Relaxed point defects in Sr4Ti3O10 (I4/mmm)

Each is one defect in a periodic cell, named by the atoms that it adds and removes. Nearby atoms may have rearranged, and its site needn't be the most stable one. Unless it was free, the lattice is the bulk crystal's, which may come from another functional.

One interstitial Mg atom (MgO50Sr20Ti15, net moment 0.9 μB), relaxed in r2SCAN with the lattice free:
86
Lattice="7.8443 3.9222 0 3.9222 -7.8443 0 -17.6498 5.8833 -14.0963" pbc="T T T"
O -9.816 0 -14.084
O -7.854 1.952 -14.057
O -13.726 3.905 -14.084
O -7.844 5.875 -14.057
O -9.81 7.836 -14.051
O -9.81 -1.97 -12.163
Sr -11.768 -0.014 -12.18
Sr -7.852 0.004 -12.205
Sr -11.773 3.918 -12.18
Sr -7.849 3.913 -12.173
Sr -7.845 7.823 -12.205
O -9.833 2.04 -12.142
O -5.882 2.019 -12.121
O -9.815 5.808 -12.121
O -5.864 5.787 -12.142
O -9.854 -0.002 -10.265
O -5.888 -0.009 -10.297
O -1.921 -0.015 -10.265
O -7.849 -1.946 -10.187
Ti -5.884 -1.927 -10.194
Ti -5.891 1.91 -10.194
O -3.926 1.928 -10.187
Ti -9.839 1.996 -10.173
O -7.857 1.962 -10.18
Ti -1.965 1.952 -10.239
Ti -5.858 5.831 -10.173
O -7.84 5.865 -10.18
O -3.926 5.874 -10.194
O -9.822 3.949 -10.05
O -5.875 3.878 -10.05
Sr -8.114 -0.007 -8.553
Sr -3.661 -0.011 -8.553
Sr -0.02 0.001 -8.405
Sr -7.849 3.913 -8.403
Sr -3.91 3.904 -8.405
O -1.942 -1.899 -8.198
O -1.965 1.952 -8.214
O -1.989 5.804 -8.198
O -5.877 -1.691 -8.098
O -5.898 1.674 -8.098
Mg -5.888 -0.009 -7.054
O -4.205 0.002 -6.01
O 0.274 3.903 -6.01
O -3.926 -3.931 -5.894
O 0.066 -0.032 -5.91
O -3.997 3.937 -5.91
Sr -1.975 -1.986 -5.703
Sr 1.966 -1.954 -5.703
Sr -1.965 1.952 -5.705
Sr 1.955 1.687 -5.555
Sr -5.886 2.218 -5.555
O 1.993 -3.919 -4.059
O -2.001 -0.021 -4.059
Ti 0.039 -3.902 -3.935
O -0.004 -1.97 -3.914
O 3.942 -1.969 -3.922
Ti -3.969 -0.005 -3.914
Ti -0.048 -0.038 -3.935
Ti 3.918 -0.009 -3.869
O -0.014 1.944 -3.928
O -3.917 1.961 -3.928
O 3.894 1.952 -3.922
Ti 0.038 3.91 -3.914
O -1.959 -3.887 -3.843
O 1.95 -0.053 -3.843
O 1.957 3.913 -3.811
O 0.083 -3.907 -1.966
O 3.852 -3.925 -1.987
O -0.092 -0.032 -1.966
O 3.984 3.908 -1.987
Sr 1.957 -5.892 -1.935
Sr 1.962 -1.967 -1.928
Sr 5.891 -1.966 -1.903
O 3.918 -0.009 -1.945
Sr 1.944 1.949 -1.903
Sr 5.874 1.95 -1.928
O 3.919 -5.897 -0.051
O 5.879 -3.931 -0.057
O 7.839 -1.965 -0.051
Ti 3.915 -3.942 0
Ti 7.843 -3.92 0
O 1.948 -0.015 -0.024
Ti 3.918 -0.009 -0.006
O 5.888 -0.003 -0.024
Ti 7.851 -0.012 -0.012
Ti 7.829 3.916 -0.012
